Relaxed structures from a DFT study of the etch step (*Ge)SiHF2 + H2O(g) → *GeH + SiHF2(OH)(g) (H2O breaking the last Si-Ge back bond) on Ge(111), with one H on each top Ge atom

They can include metastable forms, forms that only their symmetry keeps from distorting, and reference structures, such as a clean host or a free molecule. Many lattices were held, and may come from another functional. Learned potentials proposed many of the starting structures, and made any amorphous part.

A slab (2 F, 54 Ge, 18 H and 1 Si atoms), relaxed in r2SCAN+rVV10 with the first 27 atoms held:
75
Lattice="11.9997 0 0 -5.9999 10.3921 0 0 0 25" pbc="T T F"
H 0 0 6
H 4 0 6
H 8 0 6
H -2 3.464 6
H 2 3.464 6
H 6 3.464 6
H -4 6.928 6
H 0 6.928 6
H 4 6.928 6
Ge 0 0 7.541
Ge 4 0 7.541
Ge 8 0 7.541
Ge -2 3.464 7.541
Ge 2 3.464 7.541
Ge 6 3.464 7.541
Ge -4 6.928 7.541
Ge 0 6.928 7.541
Ge 4 6.928 7.541
Ge 0 2.309 8.358
Ge 4 2.309 8.358
Ge 8 2.309 8.358
Ge -2 5.773 8.358
Ge 2 5.773 8.358
Ge 6 5.773 8.358
Ge -4 9.237 8.358
Ge 0 9.237 8.358
Ge 4 9.237 8.358
Ge 0.009 2.315 10.796
Ge 4.01 2.313 10.796
Ge 8.009 2.314 10.796
Ge -1.99 5.78 10.796
Ge 2.011 5.78 10.796
Ge 6.014 5.78 10.796
Ge -3.987 9.245 10.796
Ge 0.01 9.243 10.796
Ge 4.012 9.243 10.797
Ge 2.011 1.161 11.616
Ge 6.012 1.158 11.615
Ge 10.011 1.159 11.616
Ge 0.012 4.626 11.612
Ge 4.014 4.623 11.611
Ge 8.013 4.623 11.618
Ge -1.987 8.088 11.617
Ge 2.012 8.089 11.613
Ge 6.015 8.089 11.613
Ge 2.008 1.151 14.059
Ge 6.012 1.154 14.058
Ge 10.009 1.155 14.06
Ge 0.007 4.62 14.055
Ge 4.01 4.611 14.054
Ge 8.008 4.621 14.062
Ge -1.994 8.084 14.06
Ge 2.005 8.087 14.058
Ge 6.012 8.087 14.057
Ge 4.012 0 14.842
Ge -1.991 3.464 14.843
Ge 2.006 3.461 14.838
Ge 6.012 3.461 14.848
Ge -3.992 6.928 14.85
Ge 0.007 6.927 14.845
Ge 4.009 6.924 14.842
Ge 0.008 0.001 14.85
Ge 8.012 0.001 14.852
H 0.016 0.001 16.398
H -1.986 3.463 16.393
H 2.01 3.464 16.389
H 6.008 3.454 16.397
H -3.989 6.932 16.398
H 0.011 6.925 16.396
H -1.988 10.39 16.392
H 2.01 10.388 16.401
Si 4.046 6.933 17.214
F 5.337 6.147 17.722
F 4.199 8.435 17.724
H 2.873 6.349 17.9

A slab (2 F, 54 Ge, 18 H and 1 Si atoms), relaxed in r2SCAN+rVV10 with the first 27 atoms held:
75
Lattice="11.9997 0 0 -5.9999 10.3921 0 0 0 25" pbc="T T F"
H 0 0 6
H 4 0 6
H 8 0 6
H -2 3.464 6
H 2 3.464 6
H 6 3.464 6
H -4 6.928 6
H 0 6.928 6
H 4 6.928 6
Ge 0 0 7.541
Ge 4 0 7.541
Ge 8 0 7.541
Ge -2 3.464 7.541
Ge 2 3.464 7.541
Ge 6 3.464 7.541
Ge -4 6.928 7.541
Ge 0 6.928 7.541
Ge 4 6.928 7.541
Ge 0 2.309 8.358
Ge 4 2.309 8.358
Ge 8 2.309 8.358
Ge -2 5.773 8.358
Ge 2 5.773 8.358
Ge 6 5.773 8.358
Ge -4 9.237 8.358
Ge 0 9.237 8.358
Ge 4 9.237 8.358
Ge 0.009 2.308 10.796
Ge 4.008 2.307 10.796
Ge 8.009 2.309 10.796
Ge -1.989 5.773 10.796
Ge 2.008 5.773 10.796
Ge 6.01 5.773 10.796
Ge -3.987 9.238 10.795
Ge 0.01 9.239 10.796
Ge 4.01 9.241 10.796
Ge 2.01 1.153 11.617
Ge 6.01 1.156 11.616
Ge 10.01 1.156 11.619
Ge 0.011 4.617 11.616
Ge 4.01 4.617 11.612
Ge 8.012 4.618 11.615
Ge -1.987 8.082 11.614
Ge 2.012 8.083 11.612
Ge 6.012 8.083 11.608
Ge 2.012 1.155 14.06
Ge 6.014 1.155 14.058
Ge 10.012 1.157 14.063
Ge 0.015 4.62 14.06
Ge 4.009 4.614 14.056
Ge 8.013 4.619 14.058
Ge -1.983 8.086 14.058
Ge 2.007 8.091 14.056
Ge 6.017 8.086 14.051
Ge 0.013 0 14.848
Ge 4.014 0.002 14.844
Ge -1.985 3.466 14.846
Ge 6.013 3.464 14.845
Ge -3.982 6.929 14.839
Ge 0.016 6.928 14.848
Ge 4.013 6.929 14.839
Ge 8.014 0.005 14.85
Ge 2.011 3.462 14.851
H 4.015 -0.001 16.394
H 8.004 0.009 16.397
H -1.987 3.465 16.396
H 2.011 3.452 16.398
H 6.008 3.469 16.396
H -3.982 6.929 16.389
H 0.022 6.928 16.398
H -5.989 10.38 16.398
Si 4.037 6.934 17.213
F 3.452 8.317 17.748
F 3.068 5.794 17.762
H 5.359 6.739 17.847

A slab (2 F, 54 Ge, 18 H and 1 Si atoms), relaxed in r2SCAN+rVV10 with the first 27 atoms held:
75
Lattice="11.9997 0 0 -5.9999 10.3921 0 0 0 25" pbc="T T F"
H 0 0 6
H 4 0 6
H 8 0 6
H -2 3.464 6
H 2 3.464 6
H 6 3.464 6
H -4 6.928 6
H 0 6.928 6
H 4 6.928 6
Ge 0 0 7.541
Ge 4 0 7.541
Ge 8 0 7.541
Ge -2 3.464 7.541
Ge 2 3.464 7.541
Ge 6 3.464 7.541
Ge -4 6.928 7.541
Ge 0 6.928 7.541
Ge 4 6.928 7.541
Ge 0 2.309 8.358
Ge 4 2.309 8.358
Ge 8 2.309 8.358
Ge -2 5.773 8.358
Ge 2 5.773 8.358
Ge 6 5.773 8.358
Ge -4 9.237 8.358
Ge 0 9.237 8.358
Ge 4 9.237 8.358
Ge 0.015 2.309 10.797
Ge 4.016 2.306 10.796
Ge 8.015 2.307 10.796
Ge -1.983 5.774 10.796
Ge 2.014 5.773 10.797
Ge 6.017 5.773 10.796
Ge -3.986 9.239 10.797
Ge 0.013 9.239 10.797
Ge 4.013 9.238 10.797
Ge 2.018 1.155 11.618
Ge 6.018 1.153 11.621
Ge 10.017 1.154 11.618
Ge 0.017 4.616 11.617
Ge 4.018 4.616 11.609
Ge 8.019 4.616 11.611
Ge -1.985 8.083 11.614
Ge 2.014 8.082 11.615
Ge 6.016 8.083 11.613
Ge 6.012 1.149 14.067
Ge 2.013 1.151 14.063
Ge 10.013 1.151 14.062
Ge 0.011 4.618 14.06
Ge 4.012 4.613 14.051
Ge 8.014 4.614 14.054
Ge -1.989 8.08 14.057
Ge 2.003 8.084 14.06
Ge 6.016 8.083 14.057
Ge -1.987 3.46 14.846
Ge 2.011 3.462 14.845
Ge 6.015 3.462 14.842
Ge -3.987 6.921 14.843
Ge 0.008 6.924 14.85
Ge 4.011 6.925 14.84
Ge -5.987 10.39 14.851
Ge -1.989 10.386 14.851
Ge 2.015 10.39 14.856
H 0.017 0 16.398
H -1.988 3.462 16.396
H 2.02 3.472 16.396
H 6.018 3.467 16.393
H -3.993 6.916 16.393
H 0.001 6.922 16.397
H -1.988 10.382 16.401
H 2.021 10.382 16.405
Si 4.019 6.9 17.218
F 2.569 7.292 17.753
F 5.019 8.015 17.764
H 4.393 5.619 17.854

A slab (2 F, 54 Ge, 18 H and 1 Si atoms), relaxed in r2SCAN+rVV10 with the first 27 atoms held:
75
Lattice="11.9997 0 0 -5.9999 10.3921 0 0 0 27.5" pbc="T T F"
H 0 0 6
H 4 0 6
H 8 0 6
H -2 3.464 6
H 2 3.464 6
H 6 3.464 6
H -4 6.928 6
H 0 6.928 6
H 4 6.928 6
Ge 0 0 7.541
Ge 4 0 7.541
Ge 8 0 7.541
Ge -2 3.464 7.541
Ge 2 3.464 7.541
Ge 6 3.464 7.541
Ge -4 6.928 7.541
Ge 0 6.928 7.541
Ge 4 6.928 7.541
Ge 0 2.309 8.358
Ge 4 2.309 8.358
Ge 8 2.309 8.358
Ge -2 5.773 8.358
Ge 2 5.773 8.358
Ge 6 5.773 8.358
Ge -4 9.237 8.358
Ge 0 9.237 8.358
Ge 4 9.237 8.358
Ge -0.001 2.303 10.796
Ge 4.002 2.3 10.793
Ge 8.003 2.304 10.797
Ge -2.002 5.767 10.796
Ge 2 5.766 10.795
Ge 6.004 5.765 10.795
Ge -3.997 9.233 10.793
Ge -0.001 9.231 10.793
Ge 4.001 9.233 10.796
Ge 2.002 1.149 11.611
Ge 6.004 1.147 11.612
Ge 10.003 1.148 11.622
Ge 0 4.612 11.613
Ge 4.003 4.609 11.605
Ge 8.003 4.611 11.623
Ge -1.999 8.076 11.613
Ge 2.001 8.077 11.607
Ge 6.004 8.076 11.608
Ge 4.003 4.597 14.047
Ge 1.996 8.073 14.048
Ge 2 1.139 14.053
Ge 6.002 1.14 14.055
Ge 10.002 1.138 14.068
Ge -0.005 4.604 14.056
Ge 7.999 4.602 14.069
Ge -2.003 8.072 14.056
Ge 6.008 8.069 14.051
Ge 1.999 3.45 14.835
Ge -0.001 6.915 14.838
Ge 4 6.911 14.824
Ge -1.997 10.38 14.843
Ge 6.004 10.375 14.85
Ge 6 3.446 14.854
Ge 10.001 3.447 14.855
Ge 8.003 6.911 14.854
Ge 2.002 10.377 14.853
H 5.991 3.438 16.402
H -1.988 3.451 16.405
H 2.01 3.454 16.386
H -3.989 6.924 16.402
H 0.01 6.917 16.389
H -5.978 10.375 16.398
H -1.995 10.379 16.393
H 1.996 10.367 16.402
Si 4.067 6.926 17.187
F 5.381 6.16 17.668
F 4.204 8.429 17.702
H 2.918 6.321 17.894

A slab (2 F, 54 Ge, 20 H, 1 O and 1 Si atoms), relaxed in r2SCAN+rVV10 with the first 27 atoms held:
78
Lattice="11.9997 0 0 -5.9999 10.3921 0 0 0 27.5" pbc="T T F"
H 0 0 6
H 4 0 6
H 8 0 6
H -2 3.464 6
H 2 3.464 6
H 6 3.464 6
H -4 6.928 6
H 0 6.928 6
H 4 6.928 6
Ge 0 0 7.541
Ge 4 0 7.541
Ge 8 0 7.541
Ge -2 3.464 7.541
Ge 2 3.464 7.541
Ge 6 3.464 7.541
Ge -4 6.928 7.541
Ge 0 6.928 7.541
Ge 4 6.928 7.541
Ge 0 2.309 8.358
Ge 4 2.309 8.358
Ge 8 2.309 8.358
Ge -2 5.773 8.358
Ge 2 5.773 8.358
Ge 6 5.773 8.358
Ge -4 9.237 8.358
Ge 0 9.237 8.358
Ge 4 9.237 8.358
Ge 0.009 2.298 10.791
Ge 4.001 2.301 10.792
Ge 8.006 2.303 10.793
Ge -1.997 5.76 10.793
Ge 2.005 5.771 10.801
Ge 6.002 5.763 10.795
Ge -3.998 9.23 10.792
Ge 0.013 9.223 10.796
Ge 3.999 9.225 10.8
Ge 2.006 1.144 11.616
Ge 6.005 1.143 11.594
Ge 10.009 1.145 11.606
Ge 0.008 4.605 11.606
Ge 4.003 4.608 11.613
Ge 8.003 4.609 11.619
Ge -1.993 8.072 11.594
Ge 6.004 8.073 11.61
Ge 2.009 8.072 11.655
Ge 5.994 1.153 14.03
Ge 10.017 1.153 14.047
Ge 0.005 4.593 14.047
Ge -2.006 8.075 14.029
Ge 2 1.144 14.059
Ge 4 4.621 14.055
Ge 8.001 4.61 14.065
Ge 2.004 8.074 14.119
Ge 5.992 8.068 14.051
Ge 8.002 0.023 14.821
Ge 5.998 3.45 14.837
Ge 10.003 3.455 14.849
Ge -3.995 6.926 14.834
Ge -0.022 6.903 14.821
Ge -1.992 10.378 14.825
Ge 2.009 3.453 14.851
Ge 4.005 6.919 14.904
Ge 6.004 10.375 14.852
H 7.991 0.132 16.374
H -1.984 3.449 16.398
H 6 3.401 16.384
H 2.004 3.457 16.4
H -0.115 6.863 16.375
H -3.953 6.951 16.382
H -1.973 10.369 16.376
H 6 10.379 16.4
Si 4.488 6.642 17.212
H 5.76 5.883 17.276
H 1.952 8.973 17.444
H 1.248 7.613 17.51
O 2.1 8.043 17.653
F 3.435 5.738 17.985
F 4.79 8.001 17.977

A slab (2 F, 54 Ge, 20 H, 1 O and 1 Si atoms), relaxed in r2SCAN+rVV10 with the first 27 atoms held:
78
Lattice="11.9997 0 0 -5.9999 10.3921 0 0 0 27.5" pbc="T T F"
H 0 0 6
H 4 0 6
H 8 0 6
H -2 3.464 6
H 2 3.464 6
H 6 3.464 6
H -4 6.928 6
H 0 6.928 6
H 4 6.928 6
Ge 0 0 7.541
Ge 4 0 7.541
Ge 8 0 7.541
Ge -2 3.464 7.541
Ge 2 3.464 7.541
Ge 6 3.464 7.541
Ge -4 6.928 7.541
Ge 0 6.928 7.541
Ge 4 6.928 7.541
Ge 0 2.309 8.358
Ge 4 2.309 8.358
Ge 8 2.309 8.358
Ge -2 5.773 8.358
Ge 2 5.773 8.358
Ge 6 5.773 8.358
Ge -4 9.237 8.358
Ge 0 9.237 8.358
Ge 4 9.237 8.358
Ge 0.004 2.314 10.794
Ge 4.001 2.309 10.793
Ge 8.003 2.311 10.794
Ge -1.998 5.778 10.795
Ge 2.005 5.782 10.798
Ge 6.005 5.774 10.793
Ge -3.998 9.242 10.791
Ge 0.009 9.238 10.798
Ge 4.001 9.239 10.798
Ge 2.003 1.156 11.616
Ge 6.003 1.156 11.61
Ge 10.006 1.157 11.613
Ge 0.005 4.624 11.61
Ge 4.005 4.619 11.605
Ge 8.006 4.619 11.614
Ge -1.996 8.088 11.606
Ge 2.006 8.085 11.641
Ge 6.006 8.085 11.604
Ge 4.005 4.62 14.045
Ge -2.01 8.092 14.048
Ge 6.005 8.092 14.043
Ge 1.999 1.153 14.06
Ge 6.004 1.157 14.051
Ge 9.999 1.155 14.055
Ge -0.002 4.606 14.052
Ge 7.999 4.623 14.057
Ge 2.01 8.089 14.096
Ge -0.002 0.002 14.849
Ge 4.006 0.004 14.845
Ge 2.008 3.466 14.837
Ge 6.001 3.466 14.841
Ge 9.996 3.462 14.847
Ge -4.002 6.932 14.845
Ge -0.012 6.921 14.814
Ge 4.022 6.923 14.832
Ge 8.001 0.013 14.86
H 8.003 0.043 16.404
H -1.993 3.463 16.396
H 2.01 3.469 16.388
H 5.996 3.466 16.391
H -3.998 6.936 16.394
H -0.083 6.881 16.376
H 4.086 6.897 16.369
H -1.988 10.385 16.395
H 5.999 10.381 16.398
H 1.097 7.665 17.48
O 1.87 8.043 17.917
H 2.851 5.728 18.534
Si 2.751 7.138 18.922
F 4.185 7.796 18.967
F 2.179 7.204 20.393

A slab (2 F, 54 Ge, 20 H, 1 O and 1 Si atoms), relaxed in r2SCAN+rVV10 with the first 27 atoms held:
78
Lattice="11.9997 0 0 -5.9999 10.3921 0 0 0 27.5" pbc="T T F"
H 0 0 6
H 4 0 6
H 8 0 6
H -2 3.464 6
H 2 3.464 6
H 6 3.464 6
H -4 6.928 6
H 0 6.928 6
H 4 6.928 6
Ge 0 0 7.541
Ge 4 0 7.541
Ge 8 0 7.541
Ge -2 3.464 7.541
Ge 2 3.464 7.541
Ge 6 3.464 7.541
Ge -4 6.928 7.541
Ge 0 6.928 7.541
Ge 4 6.928 7.541
Ge 0 2.309 8.358
Ge 4 2.309 8.358
Ge 8 2.309 8.358
Ge -2 5.773 8.358
Ge 2 5.773 8.358
Ge 6 5.773 8.358
Ge -4 9.237 8.358
Ge 0 9.237 8.358
Ge 4 9.237 8.358
Ge -0.007 2.305 10.795
Ge 4.001 2.316 10.793
Ge 8.006 2.305 10.796
Ge -2.001 5.773 10.792
Ge 2.003 5.774 10.799
Ge 5.999 5.778 10.8
Ge -4.001 9.232 10.793
Ge 0.001 9.233 10.792
Ge 4.005 9.239 10.799
Ge 2.002 1.152 11.589
Ge 6.001 1.153 11.596
Ge 10.001 1.15 11.639
Ge 0 4.616 11.604
Ge 4.003 4.622 11.634
Ge 8.001 4.616 11.608
Ge -1.999 8.08 11.611
Ge 2.005 8.084 11.613
Ge 6.002 8.083 11.632
Ge 1.998 1.128 14.021
Ge 6.008 1.136 14.032
Ge -0.009 4.623 14.045
Ge 10.005 1.149 14.089
Ge 4.003 4.623 14.089
Ge 8.013 4.626 14.05
Ge -2 8.076 14.054
Ge 2.018 8.081 14.057
Ge 5.989 8.077 14.08
Ge 1.986 3.437 14.794
Ge 6.021 3.445 14.812
Ge 0.012 6.93 14.835
Ge -1.996 10.39 14.824
Ge -1.996 3.464 14.853
Ge -3.999 6.928 14.856
Ge 3.996 6.917 14.912
Ge -5.987 10.389 14.862
Ge 1.998 10.388 14.857
H 0.093 0.041 16.403
H 4.001 0.014 16.375
H 7.94 0.017 16.401
H 1.934 3.387 16.356
H 6.074 3.403 16.372
H -1.989 3.487 16.403
H -3.978 6.913 16.403
H 0.013 6.915 16.386
H 3.262 4.265 17.244
F 4.082 8.922 17.245
Si 4.032 7.307 17.264
H 4.786 4.377 17.414
O 3.955 4.818 17.635
F 5.44 6.943 17.921
H 2.872 7.021 18.12

A slab (2 F, 54 Ge, 20 H, 1 O and 1 Si atoms), relaxed in r2SCAN+rVV10 with the first 27 atoms held:
78
Lattice="11.9997 0 0 -5.9999 10.3921 0 0 0 27.5" pbc="T T F"
H 0 0 6
H 4 0 6
H 8 0 6
H -2 3.464 6
H 2 3.464 6
H 6 3.464 6
H -4 6.928 6
H 0 6.928 6
H 4 6.928 6
Ge 0 0 7.541
Ge 4 0 7.541
Ge 8 0 7.541
Ge -2 3.464 7.541
Ge 2 3.464 7.541
Ge 6 3.464 7.541
Ge -4 6.928 7.541
Ge 0 6.928 7.541
Ge 4 6.928 7.541
Ge 0 2.309 8.358
Ge 4 2.309 8.358
Ge 8 2.309 8.358
Ge -2 5.773 8.358
Ge 2 5.773 8.358
Ge 6 5.773 8.358
Ge -4 9.237 8.358
Ge 0 9.237 8.358
Ge 4 9.237 8.358
Ge -0.005 2.307 10.796
Ge 4.001 2.317 10.793
Ge 8.008 2.306 10.795
Ge -1.998 5.775 10.791
Ge 2.005 5.777 10.801
Ge 5.997 5.773 10.798
Ge -3.999 9.236 10.791
Ge 0.004 9.231 10.793
Ge 3.998 9.24 10.799
Ge 2.003 1.154 11.595
Ge 6.001 1.152 11.59
Ge 10.003 1.152 11.64
Ge 0.002 4.618 11.606
Ge 4.001 4.621 11.638
Ge 8.003 4.618 11.604
Ge -1.998 8.082 11.611
Ge 2.004 8.083 11.632
Ge 6 8.084 11.611
Ge 1.998 1.136 14.03
Ge 6.008 1.126 14.023
Ge -0.009 4.626 14.049
Ge 8.013 4.621 14.045
Ge 10.003 1.148 14.09
Ge 4.002 4.62 14.094
Ge -1.994 8.076 14.054
Ge 2.017 8.075 14.08
Ge 5.991 8.08 14.054
Ge 1.984 3.444 14.813
Ge 6.022 3.435 14.797
Ge -4.001 6.929 14.835
Ge -1.997 10.39 14.826
Ge -1.996 3.463 14.854
Ge 0.007 6.927 14.857
Ge 4.014 6.918 14.91
Ge -5.988 10.386 14.857
Ge 1.997 10.388 14.862
H 0.081 0.017 16.4
H 4.01 0.012 16.377
H 7.928 0.036 16.404
H 1.933 3.4 16.372
H 6.081 3.386 16.358
H -1.995 3.489 16.403
H -0.008 6.911 16.404
H 8.003 6.915 16.385
F 3.984 8.927 17.246
H 4.736 4.249 17.256
Si 4.003 7.312 17.262
H 3.213 4.372 17.42
O 4.047 4.809 17.641
F 2.596 6.97 17.93
H 5.164 7.001 18.108

A slab (2 F, 54 Ge, 20 H, 1 O and 1 Si atoms), relaxed in r2SCAN+rVV10 with the first 27 atoms held:
78
Lattice="11.9997 0 0 -5.9999 10.3921 0 0 0 27.5" pbc="T T F"
H 0 0 6
H 4 0 6
H 8 0 6
H -2 3.464 6
H 2 3.464 6
H 6 3.464 6
H -4 6.928 6
H 0 6.928 6
H 4 6.928 6
Ge 0 0 7.541
Ge 4 0 7.541
Ge 8 0 7.541
Ge -2 3.464 7.541
Ge 2 3.464 7.541
Ge 6 3.464 7.541
Ge -4 6.928 7.541
Ge 0 6.928 7.541
Ge 4 6.928 7.541
Ge 0 2.309 8.358
Ge 4 2.309 8.358
Ge 8 2.309 8.358
Ge -2 5.773 8.358
Ge 2 5.773 8.358
Ge 6 5.773 8.358
Ge -4 9.237 8.358
Ge 0 9.237 8.358
Ge 4 9.237 8.358
Ge 0.009 2.314 10.79
Ge 4.007 2.312 10.793
Ge 8.006 2.315 10.794
Ge -1.992 5.779 10.793
Ge 2.004 5.786 10.799
Ge 6.008 5.781 10.793
Ge -3.993 9.245 10.793
Ge 0.01 9.239 10.798
Ge 3.997 9.242 10.799
Ge 2.009 1.16 11.613
Ge 6.009 1.157 11.612
Ge 10.01 1.162 11.606
Ge 0.009 4.621 11.605
Ge 4.007 4.623 11.602
Ge 8.008 4.625 11.608
Ge -1.993 8.088 11.61
Ge 2.004 8.088 11.65
Ge 6.006 8.092 11.604
Ge 10.009 1.156 14.044
Ge 0.009 4.618 14.042
Ge 4.005 4.609 14.044
Ge 8.009 4.618 14.05
Ge 6.009 8.087 14.046
Ge 6.006 1.149 14.055
Ge 2.011 1.151 14.057
Ge -1.993 8.085 14.053
Ge 1.991 8.094 14.109
Ge 0.007 0.001 14.844
Ge -1.987 3.463 14.83
Ge 2.004 3.461 14.843
Ge 6.011 3.46 14.833
Ge -3.992 6.926 14.834
Ge 4.01 6.922 14.833
Ge 8.015 0.023 14.862
Ge -0.01 6.912 14.856
Ge -1.99 10.389 14.856
H 8.043 0.099 16.403
H -1.984 3.46 16.381
H 2.009 3.464 16.392
H 6.008 3.461 16.384
H -0.067 6.845 16.396
H -3.995 6.926 16.385
H -5.995 10.385 16.393
H -1.988 10.386 16.403
Si 4.11 6.845 17.194
F 2.805 6.131 17.79
H 5.278 6.155 17.781
F 4.09 8.325 17.806
O 1.069 8.608 18.005
H 1.175 7.676 18.223
H 1.92 8.995 18.239

A free molecule (2 F, 2 H, 1 O and 1 Si atoms), relaxed in r2SCAN+rVV10:
6
pbc="F F F"
Si 0.296 -0.23 0.096
H 1.55 -0.573 -0.563
F 0.578 0.387 1.526
F -0.555 -1.537 0.362
O -0.505 0.808 -0.842
H -1.364 1.144 -0.579
